Relaxed crystal structures

Y3GeC (Pm-3m), relaxed in r2SCAN+rVV10:
{"group": "Pm-3m", "cell": {"a": 4.796}, "sites": [["Ge", "1a", 0, 0, 0], ["C", "1b", 0.5, 0.5, 0.5], ["Y", "3c", 0, 0.5, 0.5]]}

Y3CdC (Pm-3m), relaxed in r2SCAN+rVV10:
{"group": "Pm-3m", "cell": {"a": 4.917}, "sites": [["Cd", "1a", 0, 0, 0], ["C", "1b", 0.5, 0.5, 0.5], ["Y", "3c", 0, 0.5, 0.5]]}

YReC (P42/mmc), relaxed in r2SCAN+rVV10:
{"group": "P4_2/mmc", "cell": {"a": 3.888, "c": 6.63}, "sites": [["Y", "2e", 0, 0, 0.25], ["Re", "2b", 0.5, 0.5, 0], ["C", "2c", 0, 0.5, 0]]}

YReC (C2/m), relaxed in r2SCAN+rVV10:
{"group": "C2/m", "cell": {"a": 10.308, "b": 3.185, "c": 5.84, "beta": 102.36}, "sites": [["Y", "4i", 0.3881, 0, 0.1548], ["Re", "4i", 0.1465, 0, 0.3975], ["C", "4i", 0.7313, 0, 0.2597]]}

Y3Si2C2 (Cmmm), relaxed in r2SCAN+rVV10:
{"group": "Cmmm", "cell": {"a": 3.748, "b": 15.532, "c": 4.473}, "sites": [["Y", "2b", 0.5, 0, 0], ["Y", "4j", 0, 0.1545, 0.5], ["Si", "4i", 0, 0.3001, 0], ["C", "4k", 0, 0, 0.3539]]}
